Relaxed structures from a DFT study of an extra O atom in amorphous Ru37Ta37N26

They can include metastable forms, forms that only their symmetry keeps from distorting, and reference structures, such as a clean host or a free molecule. Many lattices were held, and may come from another functional. Learned potentials proposed many of the starting structures, and made any amorphous part.

A cell of the glass with one added O atom (28 N, 1 O, 40 Ru and 40 Ta atoms), relaxed in r2SCAN:
109
Lattice="11.3928 -0.431 -0.1906 -0.4366 11.1697 0.1315 -0.1935 0.1338 11.4215" pbc="T T T"
Ru 9.566 2.527 -0.024
Ru 1.993 5.139 0.034
N 9.249 4.577 0.078
Ru 1.588 7.777 0.167
Ta 2.738 2.228 0.288
N 9.955 10.387 0.307
Ta 10.687 8.36 0.645
Ru 4.199 8.762 0.589
N 7.399 9.359 0.942
Ta 11.147 0.973 1.037
N 1.275 9.749 0.963
Ru 0.446 3.799 1.511
Ru 4.966 1.952 1.638
Ru 6.195 4.548 1.564
Ru 5.672 10.689 1.6
N 10.04 6.693 1.695
Ru 8.113 7.481 1.746
Ru 3.546 4.124 1.845
Ru 3.013 10.954 1.834
Ta 8.188 1.546 2.062
Ta 9.127 4.753 2.064
Ru 5.644 6.918 2.07
Ru 3.008 6.796 2.243
Ta 8.902 10.005 2.248
Ta 0.555 6.207 2.346
N 10.841 9.224 2.689
Ru 1.997 1.905 2.83
N 10.15 0.712 2.855
Ta 1.511 8.984 2.927
Ru 4.183 8.965 3.143
N 7.135 10.917 3.17
N 8.952 3.128 3.29
Ru 6.797 3.14 3.544
Ta 10.96 2.576 3.782
Ta 9.792 7.612 3.761
Ta 6.713 8.851 3.799
Ta 0.498 0.113 3.901
Ta 5.736 0.567 3.927
Ru 1.962 4.393 3.891
Ru 7.406 6.056 3.924
Ta 4.675 5.514 4.005
Ru 4.142 2.734 4.106
N 0.452 7.556 4.135
Ru 3.097 -0.043 4.42
N 8.786 9.374 4.417
Ru 11.034 5.329 4.537
Ta 8.931 0.274 4.801
Ta 2.19 6.763 5.038
Ta 8.6 4.179 5.173
N 11.105 0.933 5.298
Ta 4.261 8.875 5.502
N 10.709 3.683 5.578
N 4.247 6.759 5.642
Ta 1.957 1.97 5.702
Ru 5.839 3.997 5.711
Ru 1.04 9.149 5.806
N 6.377 8.562 5.877
Ru 7.394 2.007 6.221
Ru 6.174 10.594 6.227
Ru 4.645 1.472 6.301
Ru 9.24 6.51 6.347
Ru 3.266 3.989 6.379
Ta 6.48 6.444 6.358
N 10.554 8.472 6.541
Ta 8.393 8.832 6.45
Ta 10.04 2.274 6.857
Ta 0.81 5.147 7.053
N 1.621 7.049 7.066
Ta -0.47 11.002 7.097
Ta 2.71 10.589 7.165
Ru 8.839 0.164 7.368
N 1.618 0.809 7.418
Ta 3.676 6.69 7.645
N 3.855 8.795 7.601
Ru 7.834 4.565 7.723
N 1.71 3.478 7.886
Ta 5.548 3.567 8.19
Ru 5.994 8.705 8.26
O 4.863 1.671 8.407
Ru 10.265 4.808 8.518
Ta 6.436 0.475 8.55
Ta 2.864 1.847 8.702
Ta -0.411 8.379 8.654
N 10.209 2.672 8.818
Ru 8.113 2.247 9.039
Ta 8.242 6.872 8.95
N 10.82 10.009 9.002
Ru 3.13 4.498 9.063
Ru 5.596 5.986 9.143
Ru 8.744 9.39 9.055
Ru 1.59 6.718 9.264
N 2.898 10.952 9.306
Ta 10.447 0.689 9.55
N 1.409 8.718 9.616
Ta 3.464 8.931 9.609
N 6.762 10.01 9.67
Ta 0.686 3.705 9.801
N 1.138 1.578 10.239
N 9.759 7.645 10.274
Ta 1.219 10.662 10.536
N 7.059 6.578 10.575
Ta 7.26 4.464 10.663
Ta 10.599 5.771 10.778
Ru 4.336 0.484 10.889
Ru 4.712 3.689 10.889
Ta 6.259 8.414 10.921
Ta 8.186 -0.065 10.991
Ta 4.025 6.266 11.236
Ru 6.638 1.944 11.324

A cell of the glass after its guest was taken out (28 N, 40 Ru and 40 Ta atoms), relaxed in r2SCAN:
108
Lattice="11.3928 -0.431 -0.1906 -0.4366 11.1697 0.1315 -0.1935 0.1338 11.4215" pbc="T T T"
Ru 6.877 1.872 -0.052
Ru 9.565 2.554 -0.028
N 9.264 4.606 0.102
Ru 1.573 7.806 0.129
Ta 2.692 2.235 0.262
N 9.88 10.412 0.322
Ta 10.674 8.375 0.603
Ru 4.207 8.762 0.574
Ta 11.206 1.006 0.947
N 7.386 9.37 0.926
N 1.259 9.794 0.887
Ru 0.458 3.824 1.589
Ru 6.179 4.494 1.561
Ru 5.685 10.706 1.579
Ru 4.978 1.973 1.684
N 10.049 6.733 1.704
Ru 8.113 7.517 1.748
Ru 3.006 10.958 1.716
Ru 3.486 4.126 1.854
Ru 5.654 6.874 2.032
Ta 8.211 1.561 2.096
Ta 9.157 4.769 2.089
Ru 3.018 6.843 2.194
Ta 8.907 10.042 2.223
Ta 0.578 6.244 2.34
N 10.854 9.25 2.647
Ru 2.024 1.913 2.841
N 10.174 0.709 2.858
Ta 1.536 9.044 2.898
N 7.569 -0.251 3.027
Ru 4.215 8.981 3.113
N 8.955 3.142 3.314
Ru 6.785 3.148 3.581
Ta 10.945 2.539 3.799
Ta 9.808 7.641 3.751
Ta 6.727 8.867 3.785
Ta 0.496 0.115 3.899
Ta 5.734 0.572 3.896
Ru 1.956 4.387 3.95
Ru 7.415 6.046 3.921
Ta 4.666 5.514 3.972
Ru 4.146 2.734 4.121
N 0.46 7.568 4.119
Ru 3.14 -0.008 4.435
N 8.801 9.395 4.419
Ru 11.019 5.321 4.534
Ta 8.917 0.275 4.852
Ta 2.173 6.763 5.032
Ta 8.596 4.156 5.204
N 11.126 0.906 5.342
Ta 4.252 8.844 5.445
N 10.695 3.659 5.591
N 4.239 6.724 5.618
Ta 1.958 1.96 5.724
Ru 5.821 4.01 5.747
Ru 1.008 9.181 5.726
N 6.378 8.57 5.858
Ru 6.115 10.612 6.225
Ru 7.343 2.01 6.275
Ta 6.498 6.449 6.33
Ru 4.671 1.508 6.417
Ru 3.306 3.946 6.422
Ru 9.246 6.512 6.351
Ta 8.399 8.834 6.438
N 10.571 8.498 6.554
Ta 10.023 2.239 6.91
Ta 0.821 5.063 7.042
N 1.654 6.934 7.047
Ta 2.808 10.565 7.15
Ta -0.416 11.014 7.147
Ru 8.768 0.15 7.402
N 1.704 0.76 7.488
Ta 3.693 6.646 7.635
N 3.864 8.738 7.57
Ru 7.811 4.563 7.738
N 1.741 3.394 7.912
Ru 5.983 8.685 8.234
Ta 5.581 3.459 8.288
Ta 3.147 1.828 8.542
Ru 10.261 4.774 8.512
Ta 6.21 0.522 8.563
Ta -0.425 8.38 8.675
N 10.137 2.647 8.884
Ta 8.213 6.871 8.927
Ru 7.998 2.233 9.027
N 10.811 10.003 9.044
Ru 3.13 4.453 9.099
Ru 5.591 5.951 9.148
Ru 8.696 9.362 9.074
Ru 1.591 6.712 9.232
N 3.068 10.925 9.292
Ta 10.396 0.658 9.588
N 1.422 8.731 9.553
Ta 3.492 8.866 9.599
N 6.697 10.062 9.616
Ta 0.678 3.652 9.77
N 9.733 7.636 10.258
Ta 1.3 10.686 10.485
N 0.903 1.526 10.581
N 7.05 6.591 10.571
Ru 4.413 0.829 10.73
Ta 7.264 4.519 10.728
Ta 10.622 5.763 10.772
Ru 4.719 3.614 10.882
Ta 6.269 8.433 10.887
Ta 8.125 -0.051 10.96
Ta 4.007 6.235 11.233
Ru 1.757 5.254 11.412

A cell of the glass with one added O atom (28 N, 1 O, 40 Ru and 40 Ta atoms), relaxed in r2SCAN:
109
Lattice="11.2537 -0.0185 0.0531 -0.0198 11.4927 -0.0211 0.05 -0.0218 11.5057" pbc="T T T"
Ta 4.562 1.577 0.109
Ru 5.942 3.74 0.126
Ru 10.409 1.59 0.241
Ta 2.132 6.805 0.165
N 0.247 5.99 0.423
Ru 7.651 1.597 0.542
Ru 8.774 10.793 0.486
Ta 0.617 3.958 0.691
Ta 9.417 6.064 0.816
Ru 4.131 5.526 1.048
Ru 10.47 8.676 1.208
Ru 2.041 9.043 1.235
Ru 2.165 1.981 1.252
Ta 7.694 8.377 1.296
N 5.817 0.608 1.55
Ta 4.699 8.13 1.529
Ru 4.106 10.686 1.517
Ru 9.211 3.59 1.574
Ta 0.735 0.001 1.906
Ru 4.312 3.171 2.232
Ru 6.763 4.996 2.329
Ru 6.85 10.644 2.349
N 8.07 6.63 2.431
Ru 0.511 6.664 2.358
Ru 9.161 0.933 2.589
Ta 6.677 2.367 2.787
Ru 11.204 2.472 2.936
Ru 2.141 4.5 2.914
Ru 9.307 9.978 3.016
Ru 2.994 7.113 3.165
Ru 4.862 0.669 3.497
Ta 0.649 8.948 3.547
Ru 2.508 10.581 3.718
Ta 2.338 1.989 3.826
Ta 6.44 7.184 3.791
Ru 4.876 9.38 3.775
Ta 9.483 6.974 3.855
Ru 10.999 4.828 4.011
Ta 4.509 4.955 3.975
Ru 8.856 3.368 4.092
Ru 11.223 11.463 4.454
Ru 7.439 9.445 4.676
N 7.074 2.413 4.874
Ta 8.26 0.682 5.025
N 3.73 0.897 5.158
Ru 10 9.199 5.319
N 5.595 6.156 5.359
Ru 0.744 7.147 5.441
Ta 3.172 8.308 5.424
Ta 7.162 4.664 5.511
Ta 1.92 4.511 5.573
Ta 10.778 2.378 5.671
N 1.588 2.514 5.792
Ta 5.21 2.466 5.791
N 3.936 4.053 5.858
Ta 4.99 10.83 6.021
Ru 8.262 7.215 6.145
N 6.953 10.994 6.082
N 2.639 6.436 6.188
Ru 1.119 9.773 6.223
Ru 5.672 8.077 6.309
Ta 2.094 0.625 6.35
Ta 10.266 5.35 6.376
N 9.119 1.541 6.644
Ru 10.132 11.321 6.915
Ta 4.451 5.777 7.033
N 8.322 5.339 7.095
N 6.373 3.582 7.184
Ta 8.047 9.729 7.264
N 5.084 1.078 7.392
N 10.52 3.549 7.436
Ta 8.504 3.237 7.644
O 1.464 4.734 7.686
Ta 10.577 8.21 7.714
Ta 1.739 6.735 8.023
Ru 3.616 9.201 7.954
N 8.403 7.893 8.225
N 2.142 0.845 8.291
N 10.692 6.22 8.332
N 9.954 10.112 8.636
Ta 0.793 10.739 8.69
Ta 5.967 8.252 8.811
Ta 5.819 2.304 8.85
Ta 3.968 -0.015 8.972
Ru 5.983 4.978 9.001
N 7.882 1.912 9.125
Ta 8.539 6.069 9.106
Ta 11.166 4.397 9.19
N 7.279 9.89 9.28
Ta 9.253 0.397 9.561
Ru 3.79 6.749 9.557
N 3.858 2.291 9.678
N 11.123 1.018 9.802
Ru 1.663 8.769 9.908
N 5.647 0.552 10.093
Ta 1.827 1.796 10.069
Ru 11.027 6.882 10.234
Ta 9.072 8.871 10.181
N 1.565 3.837 10.254
Ta 3.672 4.267 10.358
Ta 8.311 3.519 10.507
Ru 4.051 9.138 10.711
Ta 6.397 10.454 10.983
N 10.257 3.58 11.073
Ta 6.274 6.257 11.138
N 8.175 7.154 11.08
Ru 11.231 10.469 11.237
Ru 2.49 11.102 11.18
N 5.986 8.362 11.281

A cell of the glass after its guest was taken out (28 N, 40 Ru and 40 Ta atoms), relaxed in r2SCAN:
108
Lattice="11.2537 -0.0185 0.0531 -0.0198 11.4927 -0.0211 0.05 -0.0218 11.5057" pbc="T T T"
Ta 4.547 1.573 0.109
Ru 5.925 3.737 0.088
Ru 10.384 1.613 0.246
Ta 2.147 6.811 0.19
N 0.246 6.015 0.375
Ru 8.769 10.776 0.488
Ru 7.633 1.589 0.578
Ta 0.615 3.973 0.678
Ta 9.434 6.066 0.817
Ru 4.143 5.528 1.023
Ru 2.14 2.011 1.218
Ru 10.497 8.708 1.182
Ta 7.721 8.377 1.279
Ru 2.084 9.064 1.288
Ta 4.735 8.13 1.542
Ru 4.151 10.704 1.547
N 5.819 0.637 1.601
Ru 9.201 3.603 1.609
Ta 0.721 0.003 1.907
Ru 4.311 3.168 2.183
Ru 6.747 5.007 2.318
Ru 0.516 6.687 2.328
N 8.079 6.626 2.421
Ru 6.836 10.641 2.382
Ru 9.152 0.922 2.603
Ta 6.673 2.392 2.815
Ru 2.167 4.509 2.847
Ru 11.199 2.458 2.915
Ru 9.284 9.961 3.003
Ru 3.006 7.08 3.175
Ru 4.88 0.673 3.541
Ta 0.665 8.957 3.541
Ta 2.361 1.917 3.761
Ta 9.477 6.997 3.845
Ta 6.446 7.181 3.804
Ru 4.859 9.366 3.795
Ru 2.522 10.616 3.774
Ru 10.939 4.83 3.922
Ta 4.573 4.934 3.958
Ru 8.855 3.33 4.13
Ru 11.243 -0.016 4.48
Ru 7.417 9.447 4.689
N 7.068 2.383 4.899
Ta 8.285 0.67 5.048
N 3.737 0.886 5.197
Ta 1.922 4.541 5.314
Ru 9.992 9.218 5.296
N 5.595 6.141 5.376
Ru 0.702 7.136 5.382
Ta 3.15 8.213 5.416
Ta 7.159 4.639 5.53
Ta 10.811 2.389 5.66
N 1.621 2.563 5.71
Ta 5.195 2.476 5.81
N 3.919 4.062 5.865
Ru 8.251 7.195 6.147
Ta 4.968 10.811 6.052
N 6.936 10.996 6.087
Ru 1.134 9.746 6.209
Ta 2.054 0.668 6.333
N 2.433 6.319 6.346
Ru 5.652 8.046 6.326
Ta 10.279 5.323 6.356
N 9.175 1.552 6.664
Ru 10.137 11.314 6.926
Ta 4.349 5.786 7.01
N 8.333 5.325 7.11
N 6.423 3.535 7.201
Ta 8.041 9.736 7.266
N 5.068 1.063 7.415
N 10.662 3.574 7.478
Ta 8.537 3.212 7.646
Ta 10.518 8.172 7.642
Ru 3.655 9.152 7.994
Ta 1.769 7.16 8.106
N 8.352 7.884 8.242
N 2.123 0.809 8.288
N 10.915 6.176 8.258
N 9.973 10.068 8.605
Ta 0.816 10.664 8.643
Ta 6.011 8.27 8.841
Ta 5.818 2.298 8.853
Ru 5.937 4.952 8.945
Ta 3.962 -0.004 8.999
N 7.878 1.894 9.118
Ta 8.481 6.052 9.085
Ta 10.974 4.402 9.294
N 7.323 9.957 9.27
Ta 9.207 0.339 9.566
Ru 3.806 6.745 9.618
N 3.829 2.274 9.675
N 11.092 0.94 9.829
Ru 1.73 8.849 10.048
N 5.643 0.559 10.112
Ta 1.777 1.777 10.058
N 1.499 3.842 10.132
Ru 11.052 6.937 10.165
Ta 9.143 8.832 10.179
Ta 3.627 4.249 10.324
Ta 8.272 3.497 10.507
Ru 4.107 9.16 10.753
Ta 6.435 10.466 10.98
N 10.2 3.62 11.142
Ta 6.274 6.252 11.103
N 8.191 7.131 11.081
Ru 11.248 10.539 11.209
Ru 2.525 11.132 11.221
N 6.039 8.375 11.291

A cell of the glass with one added O atom (28 N, 1 O, 40 Ru and 40 Ta atoms), relaxed in r2SCAN:
109
Lattice="11.3825 -0.1614 0.2602 -0.1592 11.4603 0.1303 0.2565 0.1327 11.1428" pbc="T T T"
N 0.445 8.136 0.183
Ta 0.058 6.105 0.318
Ru 4.95 3.779 0.404
Ru 7.602 6.756 0.63
Ru 9.735 8.178 0.584
Ta 7.682 9.833 0.583
Ru 2.204 11.177 0.769
N 4.551 5.866 1.043
Ta 2.272 8.673 1.108
Ru 8.924 4.725 1.351
Ta 4.481 1.483 1.542
Ta 10.904 10.791 1.464
Ta 1.576 2.236 1.587
N 5.99 10.034 1.829
N 8.819 11.345 1.8
Ta 2.729 5.338 1.923
Ta 9.516 2.09 2.054
Ru 6.876 2.995 2.171
Ru 11.32 3.961 2.261
Ru -0.026 8.158 2.267
Ta 7.089 0.389 2.371
N 2.78 0.483 2.434
Ta 6.108 5.581 2.365
O 11.262 0.997 2.509
Ru 4.197 7.686 2.465
Ru 8.923 6.926 2.946
Ru 6.738 8.375 2.922
Ru 9.149 9.611 3.008
Ru 4.19 3.41 3.085
Ta 4.29 10.279 3.129
Ru 1.568 10.182 3.195
Ru 0.006 6.024 3.621
Ru 8.773 4.308 3.767
N 2.104 5.591 3.903
Ru 1.595 3.561 4.024
Ta 2.19 7.696 4.013
Ru 11.004 0.049 4.301
Ta 2.875 1.208 4.321
Ru 8.175 1.648 4.313
Ru 5.436 1.327 4.381
Ru 4.195 5.789 4.533
Ru 6.702 10.514 4.658
N 0.861 1.742 4.779
Ta 6.364 3.689 4.77
Ru 6.961 6.179 4.915
N 2.819 10.554 4.896
Ta 10.849 8.824 4.981
Ru 8.267 8.43 5.125
Ta 10.466 2.83 5.182
Ta 5.383 8.057 5.15
Ru 3.825 3.301 5.772
Ta 9.771 5.97 5.793
N 1.214 8.365 5.828
N 9.099 4.101 5.893
Ta 8.914 11.061 5.91
Ta 1.932 5.234 5.994
Ta 4.513 10.722 6.248
N 10.901 10.443 6.358
Ta 1.519 10.341 6.491
Ru 3.01 7.526 6.571
Ta 1.413 2.223 6.708
N 0.104 5.67 6.715
Ta 6.748 1.537 6.84
N 5.673 3.46 6.837
Ru 7.501 4.408 7.119
Ta 4.858 5.504 7.132
N 8.664 0.953 7.212
Ru 6.778 9.602 7.175
N 10.978 2.837 7.268
Ta 7.466 7.1 7.383
Ru 3.735 1.266 7.521
Ta 0.162 7.62 7.478
N 3.335 9.555 7.479
Ru 9.49 9.002 7.557
N 9.478 6.893 7.715
N 1.707 0.568 7.821
Ru 2.744 3.752 8.309
N 3.635 6.827 8.421
Ta 0.33 4.516 8.453
Ta 4.894 8.558 8.533
N 1.008 9.288 8.509
Ta 9.497 2.3 8.564
N 7.493 2.85 8.575
Ru 5.579 0.033 8.75
Ta 5.436 3.073 8.927
Ta 8.137 11.062 8.947
N 10.437 0.454 9.15
Ta 2.592 10.661 9.202
N 0.23 6.5 9.307
N 9.631 4.255 9.412
Ru 6.6 5.888 9.486
Ta 2.046 7.616 9.523
Ta 9.478 6.357 9.747
Ru 7.832 8.438 9.664
Ta 0.889 1.488 9.754
Ta 10.706 9.936 9.765
Ta 4.08 5.568 10
Ru 3.549 1.919 10.283
N 3.476 8.925 10.308
N 6.675 11.046 10.412
Ta 7.836 3.849 10.593
N 0.944 10.942 10.566
Ru 9.496 0.853 10.917
Ru 6.524 1.494 10.926
Ru 1.952 4.039 10.896
Ru 10.749 3.351 10.954
N 2.373 6.121 11.071
Ru 5.592 7.671 11.161
Ta 4.975 10.167 11.207

A cell of the glass after its guest was taken out (28 N, 40 Ru and 40 Ta atoms), relaxed in r2SCAN:
108
Lattice="11.3825 -0.1614 0.2602 -0.1592 11.4603 0.1303 0.2565 0.1327 11.1428" pbc="T T T"
N 0.471 8.102 0.222
Ta 0.056 6.09 0.343
Ru 5.008 3.804 0.42
Ru 7.628 6.756 0.636
Ru 9.748 8.203 0.585
Ta 7.659 9.823 0.575
Ru 2.171 11.23 0.752
N 4.546 5.88 1.039
Ta 2.269 8.719 1.14
Ru 8.906 4.711 1.336
Ta 4.476 1.523 1.538
Ta 10.861 10.773 1.454
Ta 1.424 2.111 1.647
N 5.968 10.028 1.827
N 8.786 11.337 1.764
Ta 2.735 5.335 1.93
Ta 9.581 1.956 2.17
Ru 6.913 2.974 2.168
Ru 11.29 3.909 2.302
Ru -0.039 8.207 2.293
Ta 7.061 0.375 2.356
N 2.847 0.468 2.432
Ta 6.102 5.569 2.363
Ru 4.194 7.699 2.464
Ru 8.937 6.943 2.942
Ru 6.741 8.386 2.93
Ru 9.14 9.659 3.021
Ru 4.256 3.436 3.114
Ta 4.284 10.29 3.143
Ru 1.515 10.284 3.195
Ru 0.019 6.034 3.619
Ru 8.744 4.336 3.742
Ru 10.851 0.479 3.862
N 2.134 5.613 3.907
Ru 1.659 3.575 4.01
Ta 2.196 7.721 4.02
Ta 2.89 1.208 4.327
Ru 8.167 1.635 4.303
Ru 5.446 1.326 4.389
Ru 4.197 5.814 4.549
N 0.839 1.759 4.672
Ru 6.741 10.532 4.677
Ta 6.36 3.705 4.78
Ru 6.968 6.197 4.909
N 2.784 10.563 4.909
Ta 10.889 8.825 5.01
Ta 10.497 2.907 5.113
Ru 8.286 8.448 5.134
Ta 5.394 8.074 5.165
Ru 3.819 3.295 5.793
Ta 9.767 5.978 5.797
N 1.221 8.365 5.843
N 9.077 4.105 5.862
Ta 9.041 11.057 5.895
Ta 1.929 5.232 5.993
Ta 4.516 10.722 6.243
Ta 1.535 10.336 6.547
N 10.87 10.352 6.469
Ru 3.007 7.524 6.586
Ta 1.379 2.184 6.665
N 0.108 5.665 6.717
Ta 6.777 1.51 6.829
N 5.681 3.444 6.832
Ru 7.496 4.419 7.117
Ta 4.857 5.504 7.146
N 8.701 0.942 7.169
N 10.979 2.843 7.228
Ru 6.794 9.596 7.168
Ta 7.455 7.089 7.395
Ru 3.72 1.263 7.522
Ta 0.17 7.606 7.496
N 3.351 9.556 7.494
Ru 9.495 8.973 7.576
N 9.475 6.866 7.724
N 1.706 0.578 7.846
Ru 2.729 3.72 8.306
N 3.634 6.817 8.443
Ta 9.509 2.293 8.542
N 7.516 2.837 8.549
Ta 0.337 4.494 8.46
Ta 4.894 8.549 8.537
N 1.029 9.266 8.532
Ru 5.596 0.043 8.729
Ta 5.446 3.055 8.907
Ta 8.14 11.056 8.929
N 10.44 0.46 9.15
Ta 2.591 10.658 9.225
N 0.234 6.474 9.322
N 9.645 4.244 9.411
Ru 6.583 5.872 9.495
Ta 2.05 7.598 9.558
Ru 7.819 8.425 9.661
Ta 10.715 9.938 9.749
Ta 0.876 1.492 9.785
Ta 9.479 6.343 9.751
Ta 4.04 5.501 9.998
Ru 3.566 1.944 10.276
N 3.465 8.926 10.33
N 6.672 11.036 10.401
Ta 7.831 3.814 10.573
N 0.932 10.947 10.559
Ru 9.471 0.852 10.895
Ru 6.508 1.484 10.921
Ru 10.736 3.354 10.964
Ru 1.929 3.95 10.97
N 2.355 6.058 11.081
Ru 5.608 7.661 11.173
Ta 4.973 10.161 11.208

A cell of the glass after its guest was taken out (28 N, 40 Ru and 40 Ta atoms), relaxed in r2SCAN:
108
Lattice="11.3825 -0.1614 0.2602 -0.1592 11.4603 0.1303 0.2565 0.1327 11.1428" pbc="T T T"
N 0.49 8.091 0.209
Ta 0.049 6.077 0.35
Ru 4.986 3.804 0.448
Ru 7.64 6.75 0.632
Ru 9.757 8.19 0.57
Ta 7.646 9.769 0.598
Ru 2.14 11.236 0.732
N 4.56 5.89 1.058
Ta 2.276 8.72 1.139
Ru 8.914 4.699 1.364
Ta 10.842 10.779 1.415
Ta 4.436 1.529 1.555
Ta 1.37 2.088 1.637
N 8.733 11.347 1.754
Ta 2.741 5.343 1.937
N 5.958 10.002 1.85
Ta 9.517 1.983 2.178
Ru 6.905 2.952 2.211
Ru 11.294 3.911 2.313
Ru -0.037 8.219 2.274
Ta 7.019 0.353 2.354
N 2.8 0.467 2.424
Ta 6.119 5.556 2.372
Ru 4.207 7.69 2.464
Ru 8.94 6.915 2.942
Ru 6.752 8.357 2.933
Ru 9.15 9.673 3.018
Ru 4.211 3.428 3.135
Ru 1.495 10.278 3.189
Ta 4.239 10.277 3.178
Ru 0.039 6.061 3.615
Ru 10.831 0.52 3.779
Ru 8.76 4.295 3.784
N 2.119 5.615 3.904
Ru 1.62 3.569 4.019
Ta 2.216 7.734 4.021
Ta 2.838 1.206 4.321
Ru 5.404 1.29 4.351
Ru 8.099 1.634 4.417
Ru 4.19 5.812 4.547
Ru 6.722 10.478 4.628
N 0.768 1.775 4.703
Ta 6.31 3.692 4.788
Ru 6.964 6.189 4.921
N 2.803 10.544 4.898
Ta 10.916 8.775 4.99
Ru 8.293 8.424 5.126
Ta 5.395 8.061 5.187
Ta 10.322 2.74 5.303
Ru 3.809 3.298 5.803
Ta 9.811 6.008 5.799
Ta 9.089 10.983 5.842
N 9.043 4.193 5.901
N 1.242 8.351 5.853
Ta 1.928 5.23 5.987
Ta 4.554 10.785 6.291
N 8.941 1.393 6.466
Ta 1.558 10.326 6.528
N 10.883 10.312 6.456
Ru 3.018 7.505 6.597
Ta 1.396 2.195 6.68
N 0.13 5.686 6.738
N 5.682 3.412 6.837
Ta 6.878 1.547 6.873
Ru 7.456 4.448 7.141
Ta 4.846 5.504 7.16
Ru 6.843 9.706 7.161
N 11.041 2.942 7.302
Ta 7.453 7.119 7.388
Ru 3.721 1.272 7.54
Ta 0.178 7.612 7.514
N 3.378 9.549 7.471
Ru 9.49 8.968 7.575
N 9.475 6.863 7.74
N 1.709 0.575 7.839
Ru 2.76 3.734 8.332
Ta 9.506 2.285 8.473
N 7.535 2.794 8.508
Ta 0.368 4.5 8.495
N 3.662 6.835 8.46
Ta 4.923 8.56 8.544
N 1.048 9.27 8.523
Ru 5.61 0.05 8.761
Ta 5.456 3.042 8.914
N 10.345 0.436 9.034
Ta 8.131 11.024 9.005
Ta 2.614 10.656 9.207
N 0.231 6.475 9.336
N 9.658 4.191 9.429
Ru 6.601 5.858 9.506
Ta 2.053 7.599 9.567
Ru 7.807 8.43 9.653
Ta 10.721 9.919 9.737
Ta 0.84 1.47 9.765
Ta 9.471 6.315 9.758
Ta 4.059 5.507 10.011
Ru 3.547 1.938 10.285
N 3.476 8.934 10.329
N 0.929 10.929 10.527
N 6.669 11.073 10.46
Ta 7.859 3.788 10.597
Ru 9.536 0.815 10.894
Ru 6.494 1.511 10.956
Ru 10.756 3.304 10.984
Ru 1.944 3.956 10.975
N 2.363 6.055 11.091
Ru 5.617 7.667 11.179
Ta 4.972 10.166 11.229
